Relaxed structures from a DFT study of the etch step *CuF + *F → CuF2(g) (the Cu is an adatom, and takes F from the terrace) on Cu(100) with 8.9 F per nm² on its terrace

They can include metastable forms and reference structures, such as a clean host or a free molecule. Learned potentials proposed many of the starting structures, and made any amorphous part.

A slab (Cu65F10), relaxed in r2SCAN+rVV10 with the first 32 atoms held:
75
Lattice="10.07 0 0 0 10.07 0 0 0 22.5" pbc="T T F"
Cu 1.259 1.259 6
Cu 3.776 1.259 6
Cu 6.294 1.259 6
Cu 8.811 1.259 6
Cu 1.259 3.776 6
Cu 3.776 3.776 6
Cu 6.294 3.776 6
Cu 8.811 3.776 6
Cu 1.259 6.294 6
Cu 3.776 6.294 6
Cu 6.294 6.294 6
Cu 8.811 6.294 6
Cu 1.259 8.811 6
Cu 3.776 8.811 6
Cu 6.294 8.811 6
Cu 8.811 8.811 6
Cu 0 0 7.78
Cu 2.518 0 7.78
Cu 5.035 0 7.78
Cu 7.552 0 7.78
Cu 0 2.518 7.78
Cu 2.518 2.518 7.78
Cu 5.035 2.518 7.78
Cu 7.552 2.518 7.78
Cu 0 5.035 7.78
Cu 2.518 5.035 7.78
Cu 5.035 5.035 7.78
Cu 7.552 5.035 7.78
Cu 0 7.552 7.78
Cu 2.518 7.552 7.78
Cu 5.035 7.552 7.78
Cu 7.552 7.552 7.78
Cu 8.8 1.248 9.555
Cu 1.251 1.252 9.57
Cu 3.75 1.281 9.596
Cu 6.267 1.268 9.555
Cu 1.25 3.768 9.566
Cu 3.766 3.758 9.576
Cu 6.295 3.778 9.561
Cu 8.803 3.769 9.57
Cu 1.24 6.284 9.577
Cu 3.792 6.309 9.567
Cu 6.353 6.308 9.59
Cu 8.834 6.268 9.595
Cu 1.261 8.813 9.561
Cu 6.296 8.813 9.575
Cu 8.821 8.785 9.555
Cu 3.791 8.87 9.59
Cu 7.52 2.463 11.323
Cu 10.04 2.49 11.322
Cu 2.569 5.087 11.339
Cu 5.008 5.109 11.268
Cu 2.59 7.526 11.268
Cu 5.118 7.635 11.331
Cu 7.516 10.031 11.284
Cu 10.018 10.04 11.323
Cu 5.016 0.02 11.403
Cu 2.48 2.563 11.396
Cu 5.017 2.596 11.396
Cu 0.045 4.999 11.395
Cu 7.509 5 11.418
Cu 0.077 7.538 11.397
Cu 7.572 7.532 11.402
Cu 2.486 10.026 11.417
F 6.463 1.136 12.546
F 0.983 1.2 12.533
F 3.741 1.31 12.535
F 8.746 3.499 12.535
F 8.86 6.256 12.536
F 8.694 8.976 12.545
F 5.928 4.05 12.644
F 1.525 4.058 12.644
F 1.534 8.449 12.645
Cu 3.855 6.374 12.947
F 5.165 7.693 13.324

A slab (Cu65F10), relaxed in r2SCAN+rVV10 with the first 32 atoms held:
75
Lattice="10.07 0 0 0 10.07 0 0 0 22.5" pbc="T T F"
Cu 1.259 1.259 6
Cu 3.776 1.259 6
Cu 6.294 1.259 6
Cu 8.811 1.259 6
Cu 1.259 3.776 6
Cu 3.776 3.776 6
Cu 6.294 3.776 6
Cu 8.811 3.776 6
Cu 1.259 6.294 6
Cu 3.776 6.294 6
Cu 6.294 6.294 6
Cu 8.811 6.294 6
Cu 1.259 8.811 6
Cu 3.776 8.811 6
Cu 6.294 8.811 6
Cu 8.811 8.811 6
Cu 0 0 7.78
Cu 2.518 0 7.78
Cu 5.035 0 7.78
Cu 7.552 0 7.78
Cu 0 2.518 7.78
Cu 2.518 2.518 7.78
Cu 5.035 2.518 7.78
Cu 7.552 2.518 7.78
Cu 0 5.035 7.78
Cu 2.518 5.035 7.78
Cu 5.035 5.035 7.78
Cu 7.552 5.035 7.78
Cu 0 7.552 7.78
Cu 2.518 7.552 7.78
Cu 5.035 7.552 7.78
Cu 7.552 7.552 7.78
Cu 1.282 1.246 9.582
Cu 8.822 1.233 9.559
Cu 3.767 1.302 9.593
Cu 6.293 1.273 9.555
Cu 8.816 3.747 9.578
Cu 1.261 3.766 9.571
Cu 3.772 3.788 9.587
Cu 6.301 3.779 9.567
Cu 8.798 6.247 9.593
Cu 1.222 6.284 9.589
Cu 3.759 6.307 9.562
Cu 6.339 6.287 9.572
Cu 1.247 8.812 9.575
Cu 6.313 8.833 9.551
Cu 8.803 8.759 9.561
Cu 3.759 8.902 9.577
Cu 5.036 7.657 11.169
Cu 0.008 2.446 11.344
Cu 7.54 2.428 11.338
Cu 4.994 5.146 11.321
Cu 2.445 7.572 11.272
Cu 0.008 9.998 11.305
Cu 7.576 9.992 11.298
Cu 5.065 0.046 11.373
Cu 2.507 2.585 11.387
Cu 5.048 2.616 11.379
Cu 0.058 4.973 11.395
Cu 7.525 4.953 11.41
Cu 2.58 5.147 11.386
Cu 10.056 7.508 11.376
Cu 7.467 7.486 11.478
Cu 2.541 10.024 11.503
F 3.796 1.386 12.529
F 8.854 6.188 12.535
F 8.821 8.899 12.548
F 6.515 1.046 12.566
F 1.034 1.084 12.567
F 8.793 3.403 12.558
F 1.574 4.019 12.639
F 5.976 4.061 12.629
Cu 3.894 6.658 12.948
F 5.872 7.323 12.967
F 2.776 8.379 13.057

A slab (Cu65F10), relaxed in r2SCAN+rVV10 with the first 32 atoms held:
75
Lattice="10.07 0 0 0 10.07 0 0 0 22.5" pbc="T T F"
Cu 1.259 1.259 6
Cu 3.776 1.259 6
Cu 6.294 1.259 6
Cu 8.811 1.259 6
Cu 1.259 3.776 6
Cu 3.776 3.776 6
Cu 6.294 3.776 6
Cu 8.811 3.776 6
Cu 1.259 6.294 6
Cu 3.776 6.294 6
Cu 6.294 6.294 6
Cu 8.811 6.294 6
Cu 1.259 8.811 6
Cu 3.776 8.811 6
Cu 6.294 8.811 6
Cu 8.811 8.811 6
Cu 0 0 7.78
Cu 2.518 0 7.78
Cu 5.035 0 7.78
Cu 7.552 0 7.78
Cu 0 2.518 7.78
Cu 2.518 2.518 7.78
Cu 5.035 2.518 7.78
Cu 7.552 2.518 7.78
Cu 0 5.035 7.78
Cu 2.518 5.035 7.78
Cu 5.035 5.035 7.78
Cu 7.552 5.035 7.78
Cu 0 7.552 7.78
Cu 2.518 7.552 7.78
Cu 5.035 7.552 7.78
Cu 7.552 7.552 7.78
Cu 6.288 8.805 9.543
Cu 1.254 1.266 9.559
Cu 3.754 1.272 9.591
Cu 6.283 1.262 9.579
Cu 8.803 1.251 9.564
Cu 1.261 3.778 9.562
Cu 3.781 3.765 9.571
Cu 6.317 3.759 9.574
Cu 8.818 3.772 9.559
Cu 1.248 6.298 9.572
Cu 3.79 6.308 9.586
Cu 6.327 6.274 9.571
Cu 8.824 6.272 9.592
Cu 1.24 8.835 9.575
Cu 3.757 8.844 9.571
Cu 8.814 8.8 9.578
Cu 0 2.515 11.322
Cu 5.035 2.527 11.341
Cu 2.594 5.11 11.309
Cu 5.044 5.075 11.335
Cu 5.022 7.54 11.316
Cu 7.531 7.523 11.343
Cu 0.009 7.554 11.343
Cu 2.56 7.561 11.337
Cu 5.006 10.046 11.342
Cu 7.498 10.018 11.295
Cu 7.534 2.449 11.397
Cu 2.535 2.592 11.402
Cu 7.54 5.035 11.399
Cu 0.072 5.051 11.402
Cu 2.518 10.057 11.396
Cu 10.005 10.052 11.396
F 1.264 1.279 12.459
F 8.827 3.758 12.458
F 6.254 8.761 12.534
F 8.544 0.961 12.598
F 4.057 1.248 12.586
F 6.052 3.805 12.571
F 1.546 4.081 12.606
F 8.804 6.554 12.583
F 1.292 8.556 12.576
Cu 3.821 6.333 12.99
F 4.064 6.484 14.691

A slab (Cu65F10), relaxed in r2SCAN+rVV10 with the first 32 atoms held:
75
Lattice="10.07 0 0 0 10.07 0 0 0 20" pbc="T T F"
Cu 1.259 1.259 6
Cu 3.776 1.259 6
Cu 6.294 1.259 6
Cu 8.811 1.259 6
Cu 1.259 3.776 6
Cu 3.776 3.776 6
Cu 6.294 3.776 6
Cu 8.811 3.776 6
Cu 1.259 6.294 6
Cu 3.776 6.294 6
Cu 6.294 6.294 6
Cu 8.811 6.294 6
Cu 1.259 8.811 6
Cu 3.776 8.811 6
Cu 6.294 8.811 6
Cu 8.811 8.811 6
Cu 0 0 7.78
Cu 2.518 0 7.78
Cu 5.035 0 7.78
Cu 7.552 0 7.78
Cu 0 2.518 7.78
Cu 2.518 2.518 7.78
Cu 5.035 2.518 7.78
Cu 7.552 2.518 7.78
Cu 0 5.035 7.78
Cu 2.518 5.035 7.78
Cu 5.035 5.035 7.78
Cu 7.552 5.035 7.78
Cu 0 7.552 7.78
Cu 2.518 7.552 7.78
Cu 5.035 7.552 7.78
Cu 7.552 7.552 7.78
Cu 8.8 1.248 9.554
Cu 1.251 1.253 9.567
Cu 3.751 1.28 9.594
Cu 6.267 1.267 9.554
Cu 1.25 3.768 9.565
Cu 3.766 3.757 9.576
Cu 6.297 3.778 9.56
Cu 8.804 3.767 9.569
Cu 1.24 6.285 9.577
Cu 3.791 6.31 9.567
Cu 6.353 6.309 9.589
Cu 8.836 6.267 9.597
Cu 1.262 8.813 9.561
Cu 6.295 8.813 9.576
Cu 8.82 8.784 9.554
Cu 3.791 8.869 9.59
Cu 7.52 2.462 11.324
Cu 10.041 2.486 11.321
Cu 2.571 5.084 11.337
Cu 5.01 5.108 11.265
Cu 2.59 7.526 11.271
Cu 5.116 7.636 11.336
Cu 7.516 10.03 11.287
Cu 10.019 10.042 11.32
Cu 5.016 0.021 11.399
Cu 2.48 2.56 11.395
Cu 5.018 2.595 11.396
Cu 0.047 4.998 11.396
Cu 7.509 4.999 11.418
Cu 0.076 7.538 11.399
Cu 7.57 7.532 11.4
Cu 2.484 10.029 11.418
F 6.464 1.13 12.548
F 0.991 1.197 12.534
F 3.745 1.318 12.537
F 8.75 3.492 12.534
F 8.852 6.252 12.532
F 8.7 8.972 12.543
F 5.926 4.05 12.644
F 1.521 4.064 12.644
F 1.53 8.439 12.648
Cu 3.854 6.365 12.945
F 5.175 7.667 13.332

A slab (Cu64F8), relaxed in r2SCAN+rVV10 with the first 32 atoms held:
72
Lattice="10.07 0 0 0 10.07 0 0 0 20" pbc="T T F"
Cu 1.259 1.259 6
Cu 3.776 1.259 6
Cu 6.294 1.259 6
Cu 8.811 1.259 6
Cu 1.259 3.776 6
Cu 3.776 3.776 6
Cu 6.294 3.776 6
Cu 8.811 3.776 6
Cu 1.259 6.294 6
Cu 3.776 6.294 6
Cu 6.294 6.294 6
Cu 8.811 6.294 6
Cu 1.259 8.811 6
Cu 3.776 8.811 6
Cu 6.294 8.811 6
Cu 8.811 8.811 6
Cu 0 0 7.78
Cu 2.518 0 7.78
Cu 5.035 0 7.78
Cu 7.552 0 7.78
Cu 0 2.518 7.78
Cu 2.518 2.518 7.78
Cu 5.035 2.518 7.78
Cu 7.552 2.518 7.78
Cu 0 5.035 7.78
Cu 2.518 5.035 7.78
Cu 5.035 5.035 7.78
Cu 7.552 5.035 7.78
Cu 0 7.552 7.78
Cu 2.518 7.552 7.78
Cu 5.035 7.552 7.78
Cu 7.552 7.552 7.78
Cu 3.775 6.293 9.543
Cu 1.265 1.234 9.565
Cu 3.777 1.258 9.581
Cu 6.289 1.283 9.567
Cu 8.811 1.259 9.563
Cu 3.783 3.74 9.589
Cu 1.243 3.762 9.569
Cu 6.287 3.782 9.577
Cu 8.785 3.783 9.566
Cu 1.222 6.303 9.589
Cu 6.328 6.284 9.587
Cu 8.811 6.295 9.58
Cu 1.266 8.805 9.577
Cu 3.769 8.845 9.587
Cu 6.31 8.827 9.571
Cu 8.837 8.807 9.567
Cu 2.474 4.991 11.239
Cu 5.077 7.593 11.238
Cu 10.056 0.026 11.345
Cu 0.024 2.547 11.302
Cu 7.573 2.499 11.346
Cu 4.902 5.166 11.347
Cu 2.649 7.418 11.347
Cu 7.529 10.042 11.307
Cu 2.514 2.534 11.38
Cu 5.044 2.603 11.412
Cu 0.018 5.036 11.379
Cu 7.465 5.024 11.411
Cu 0.086 7.568 11.414
Cu 7.532 7.556 11.377
Cu 2.511 9.982 11.41
Cu 5.043 10.049 11.378
F 3.789 1.246 12.52
F 8.803 6.303 12.521
F 6.525 1.217 12.558
F 1.052 1.321 12.554
F 8.86 3.571 12.552
F 5.939 4.128 12.638
F 1.624 8.466 12.639
F 8.784 9.038 12.555

A slab (Cu64F8), relaxed in r2SCAN+rVV10 with the first 32 atoms held:
72
Lattice="10.07 0 0 0 10.07 0 0 0 20" pbc="T T F"
Cu 1.259 1.259 6
Cu 3.776 1.259 6
Cu 6.294 1.259 6
Cu 8.811 1.259 6
Cu 1.259 3.776 6
Cu 3.776 3.776 6
Cu 6.294 3.776 6
Cu 8.811 3.776 6
Cu 1.259 6.294 6
Cu 3.776 6.294 6
Cu 6.294 6.294 6
Cu 8.811 6.294 6
Cu 1.259 8.811 6
Cu 3.776 8.811 6
Cu 6.294 8.811 6
Cu 8.811 8.811 6
Cu 0 0 7.78
Cu 2.518 0 7.78
Cu 5.035 0 7.78
Cu 7.552 0 7.78
Cu 0 2.518 7.78
Cu 2.518 2.518 7.78
Cu 5.035 2.518 7.78
Cu 7.552 2.518 7.78
Cu 0 5.035 7.78
Cu 2.518 5.035 7.78
Cu 5.035 5.035 7.78
Cu 7.552 5.035 7.78
Cu 0 7.552 7.78
Cu 2.518 7.552 7.78
Cu 5.035 7.552 7.78
Cu 7.552 7.552 7.78
Cu 1.258 1.266 9.559
Cu 3.777 1.259 9.605
Cu 6.294 1.265 9.56
Cu 8.811 1.261 9.604
Cu 1.258 3.787 9.575
Cu 3.776 3.757 9.557
Cu 6.295 3.786 9.576
Cu 8.811 3.759 9.555
Cu 1.259 6.295 9.605
Cu 3.776 6.3 9.561
Cu 6.294 6.294 9.605
Cu 8.812 6.301 9.56
Cu 1.259 8.792 9.555
Cu 3.776 8.82 9.575
Cu 6.293 8.792 9.555
Cu 8.811 8.822 9.575
Cu 2.557 0.029 11.336
Cu 4.995 0.031 11.337
Cu 7.594 0.032 11.334
Cu 10.029 0.033 11.334
Cu 0.041 5.07 11.338
Cu 2.478 5.063 11.338
Cu 5.077 5.065 11.337
Cu 7.514 5.068 11.338
Cu 2.552 2.515 11.356
Cu 4.999 2.518 11.357
Cu 7.587 2.518 11.357
Cu 10.035 2.52 11.358
Cu 0.034 7.557 11.357
Cu 2.481 7.55 11.359
Cu 5.07 7.552 11.358
Cu 7.517 7.555 11.357
F 3.779 4.287 12.591
F 8.814 4.254 12.578
F 1.254 9.299 12.581
F 6.298 9.302 12.582
F 1.26 2.268 12.754
F 6.292 2.269 12.753
F 3.776 7.331 12.757
F 8.81 7.284 12.751

A slab (Cu64F8), relaxed in r2SCAN+rVV10 with the first 32 atoms held:
72
Lattice="10.07 0 0 0 10.07 0 0 0 20" pbc="T T F"
Cu 1.259 1.259 6
Cu 3.776 1.259 6
Cu 6.294 1.259 6
Cu 8.811 1.259 6
Cu 1.259 3.776 6
Cu 3.776 3.776 6
Cu 6.294 3.776 6
Cu 8.811 3.776 6
Cu 1.259 6.294 6
Cu 3.776 6.294 6
Cu 6.294 6.294 6
Cu 8.811 6.294 6
Cu 1.259 8.811 6
Cu 3.776 8.811 6
Cu 6.294 8.811 6
Cu 8.811 8.811 6
Cu 0 0 7.78
Cu 2.518 0 7.78
Cu 5.035 0 7.78
Cu 7.552 0 7.78
Cu 0 2.518 7.78
Cu 2.518 2.518 7.78
Cu 5.035 2.518 7.78
Cu 7.552 2.518 7.78
Cu 0 5.035 7.78
Cu 2.518 5.035 7.78
Cu 5.035 5.035 7.78
Cu 7.552 5.035 7.78
Cu 0 7.552 7.78
Cu 2.518 7.552 7.78
Cu 5.035 7.552 7.78
Cu 7.552 7.552 7.78
Cu 8.811 1.233 9.565
Cu 1.267 1.269 9.554
Cu 3.777 1.297 9.571
Cu 6.285 1.269 9.554
Cu 8.813 3.735 9.572
Cu 1.251 3.766 9.555
Cu 3.777 3.802 9.564
Cu 6.304 3.766 9.553
Cu 8.814 6.235 9.627
Cu 1.24 6.287 9.569
Cu 3.777 6.348 9.584
Cu 6.314 6.289 9.567
Cu 1.279 8.817 9.568
Cu 6.274 8.819 9.569
Cu 8.81 8.758 9.584
Cu 3.775 8.869 9.627
Cu 2.51 2.61 11.349
Cu 2.569 5.133 11.3
Cu 4.991 5.133 11.297
Cu 7.601 9.972 11.302
Cu 10.021 9.97 11.297
Cu 2.506 0.046 11.393
Cu 5.041 0.043 11.388
Cu 0.013 2.42 11.353
Cu 7.543 2.425 11.352
Cu 5.045 2.61 11.351
Cu 0.011 4.991 11.392
Cu 7.548 4.993 11.386
Cu 7.598 7.494 11.359
Cu 10.019 7.492 11.359
Cu 2.563 7.613 11.361
Cu 4.986 7.611 11.361
F 3.775 1.447 12.528
F 8.814 3.585 12.527
F 0.988 0.94 12.589
F 6.56 0.948 12.583
F 1.524 4.092 12.584
F 6.03 4.077 12.578
F 6.292 7.547 12.772
F 1.255 7.551 12.77

A slab (Cu65F10), relaxed in r2SCAN+rVV10 with the first 32 atoms held:
75
Lattice="10.07 0 0 0 10.07 0 0 0 20" pbc="T T F"
Cu 1.259 1.259 6
Cu 3.776 1.259 6
Cu 6.294 1.259 6
Cu 8.811 1.259 6
Cu 1.259 3.776 6
Cu 3.776 3.776 6
Cu 6.294 3.776 6
Cu 8.811 3.776 6
Cu 1.259 6.294 6
Cu 3.776 6.294 6
Cu 6.294 6.294 6
Cu 8.811 6.294 6
Cu 1.259 8.811 6
Cu 3.776 8.811 6
Cu 6.294 8.811 6
Cu 8.811 8.811 6
Cu 0 0 7.78
Cu 2.518 0 7.78
Cu 5.035 0 7.78
Cu 7.552 0 7.78
Cu 0 2.518 7.78
Cu 2.518 2.518 7.78
Cu 5.035 2.518 7.78
Cu 7.552 2.518 7.78
Cu 0 5.035 7.78
Cu 2.518 5.035 7.78
Cu 5.035 5.035 7.78
Cu 7.552 5.035 7.78
Cu 0 7.552 7.78
Cu 2.518 7.552 7.78
Cu 5.035 7.552 7.78
Cu 7.552 7.552 7.78
Cu 3.792 1.233 9.591
Cu 1.269 1.268 9.569
Cu 6.298 1.255 9.588
Cu 8.832 1.262 9.559
Cu 1.235 3.791 9.592
Cu 3.777 3.776 9.555
Cu 6.319 3.762 9.59
Cu 8.812 3.776 9.572
Cu 1.256 6.297 9.589
Cu 3.761 6.317 9.592
Cu 6.285 6.286 9.569
Cu 8.792 6.291 9.561
Cu 1.263 8.83 9.559
Cu 3.775 8.811 9.572
Cu 6.29 8.793 9.56
Cu 8.81 8.811 9.563
Cu 7.533 0.024 11.304
Cu 5.09 2.463 11.348
Cu 2.607 2.606 11.296
Cu 4.949 4.946 11.297
Cu 2.465 5.088 11.349
Cu 0.019 7.531 11.299
Cu 7.566 7.572 11.342
Cu 10.054 10.051 11.336
Cu 2.509 0.085 11.406
Cu 0.084 2.507 11.403
Cu 7.567 2.515 11.372
Cu 7.471 5.045 11.4
Cu 10.057 5.039 11.374
Cu 5.041 7.471 11.4
Cu 2.511 7.567 11.376
Cu 5.041 10.055 11.375
F 8.77 1.054 12.546
F 8.807 3.786 12.519
F 8.863 6.515 12.549
F 1.055 8.759 12.546
F 3.784 8.814 12.524
F 1.592 1.593 12.644
F 5.959 5.973 12.639
F 6.516 8.869 12.553
F 5.055 2.492 13.328
Cu 3.779 3.778 13.252
F 2.497 5.058 13.33

A slab (Cu65F10), relaxed in r2SCAN+rVV10 with the first 32 atoms held:
75
Lattice="10.07 0 0 0 10.07 0 0 0 20" pbc="T T F"
Cu 1.259 1.259 6
Cu 3.776 1.259 6
Cu 6.294 1.259 6
Cu 8.811 1.259 6
Cu 1.259 3.776 6
Cu 3.776 3.776 6
Cu 6.294 3.776 6
Cu 8.811 3.776 6
Cu 1.259 6.294 6
Cu 3.776 6.294 6
Cu 6.294 6.294 6
Cu 8.811 6.294 6
Cu 1.259 8.811 6
Cu 3.776 8.811 6
Cu 6.294 8.811 6
Cu 8.811 8.811 6
Cu 0 0 7.78
Cu 2.518 0 7.78
Cu 5.035 0 7.78
Cu 7.552 0 7.78
Cu 0 2.518 7.78
Cu 2.518 2.518 7.78
Cu 5.035 2.518 7.78
Cu 7.552 2.518 7.78
Cu 0 5.035 7.78
Cu 2.518 5.035 7.78
Cu 5.035 5.035 7.78
Cu 7.552 5.035 7.78
Cu 0 7.552 7.78
Cu 2.518 7.552 7.78
Cu 5.035 7.552 7.78
Cu 7.552 7.552 7.78
Cu 8.806 1.227 9.597
Cu 1.27 1.27 9.569
Cu 3.781 1.287 9.58
Cu 6.284 1.251 9.584
Cu 1.271 3.794 9.552
Cu 3.776 3.782 9.572
Cu 6.285 3.764 9.571
Cu 8.812 3.774 9.572
Cu 1.252 6.3 9.565
Cu 3.766 6.315 9.567
Cu 6.296 6.277 9.574
Cu 8.834 6.265 9.589
Cu 1.261 8.813 9.555
Cu 3.773 8.83 9.588
Cu 6.286 8.812 9.569
Cu 8.813 8.796 9.557
Cu 0.003 0.021 11.345
Cu 2.566 0.037 11.334
Cu 7.587 2.462 11.327
Cu 9.996 2.457 11.298
Cu 2.542 5.104 11.327
Cu 5.101 5.085 11.335
Cu 7.484 7.491 11.287
Cu 4.994 7.568 11.335
Cu 5.007 2.535 11.405
Cu 2.443 2.596 11.377
Cu 0.004 4.992 11.396
Cu 7.588 4.98 11.353
Cu 10.033 7.533 11.359
Cu 2.521 7.624 11.366
Cu 5.02 10.041 11.357
Cu 7.627 10.052 11.396
F 1.314 6.416 12.516
F 3.577 1.413 12.554
F 0.902 3.528 12.601
F 3.821 4.349 12.622
F 8.644 8.421 12.584
F 1.291 9.3 12.607
F 6.407 3.088 12.689
F 6.289 0.054 12.771
F 7.955 5.459 13.243
Cu 6.369 6.343 13.246
F 4.825 7.292 13.28

A slab (Cu65F10), relaxed in r2SCAN+rVV10 with the first 32 atoms held:
75
Lattice="10.07 0 0 0 10.07 0 0 0 20" pbc="T T F"
Cu 1.259 1.259 6
Cu 3.776 1.259 6
Cu 6.294 1.259 6
Cu 8.811 1.259 6
Cu 1.259 3.776 6
Cu 3.776 3.776 6
Cu 6.294 3.776 6
Cu 8.811 3.776 6
Cu 1.259 6.294 6
Cu 3.776 6.294 6
Cu 6.294 6.294 6
Cu 8.811 6.294 6
Cu 1.259 8.811 6
Cu 3.776 8.811 6
Cu 6.294 8.811 6
Cu 8.811 8.811 6
Cu 0 0 7.78
Cu 2.518 0 7.78
Cu 5.035 0 7.78
Cu 7.552 0 7.78
Cu 0 2.518 7.78
Cu 2.518 2.518 7.78
Cu 5.035 2.518 7.78
Cu 7.552 2.518 7.78
Cu 0 5.035 7.78
Cu 2.518 5.035 7.78
Cu 5.035 5.035 7.78
Cu 7.552 5.035 7.78
Cu 0 7.552 7.78
Cu 2.518 7.552 7.78
Cu 5.035 7.552 7.78
Cu 7.552 7.552 7.78
Cu 3.769 1.241 9.57
Cu 6.301 1.22 9.56
Cu 8.835 1.247 9.57
Cu 1.259 1.263 9.551
Cu 1.234 3.785 9.576
Cu 3.75 3.791 9.562
Cu 6.303 3.795 9.574
Cu 8.811 3.778 9.596
Cu 1.27 6.3 9.578
Cu 3.772 6.317 9.579
Cu 6.285 6.296 9.603
Cu 8.798 6.279 9.571
Cu 1.273 8.816 9.559
Cu 3.794 8.818 9.569
Cu 6.292 8.797 9.594
Cu 8.816 8.817 9.575
Cu 4.997 2.518 11.218
Cu 2.553 0.048 11.336
Cu 7.599 0.01 11.347
Cu 7.514 2.536 11.293
Cu 2.55 2.576 11.335
Cu 2.529 5.064 11.347
Cu 0.006 7.549 11.286
Cu 5.098 0.061 11.428
Cu 10.039 2.537 11.396
Cu 5.041 4.97 11.355
Cu 7.532 5.001 11.419
Cu 10.038 5.029 11.359
Cu 5.059 7.521 11.405
Cu 7.558 7.523 11.358
Cu 2.497 7.572 11.388
Cu 0.021 10.053 11.371
F 1.404 1.407 12.506
F 3.823 8.938 12.501
F 8.578 1.408 12.601
F 1.264 4.206 12.639
F 3.91 6.116 12.59
F 8.948 6.433 12.551
F 1.047 8.684 12.574
F 6.633 8.819 12.603
F 5.225 1.65 13.135
Cu 6.06 3.264 13.266
F 6.802 4.9 13.315
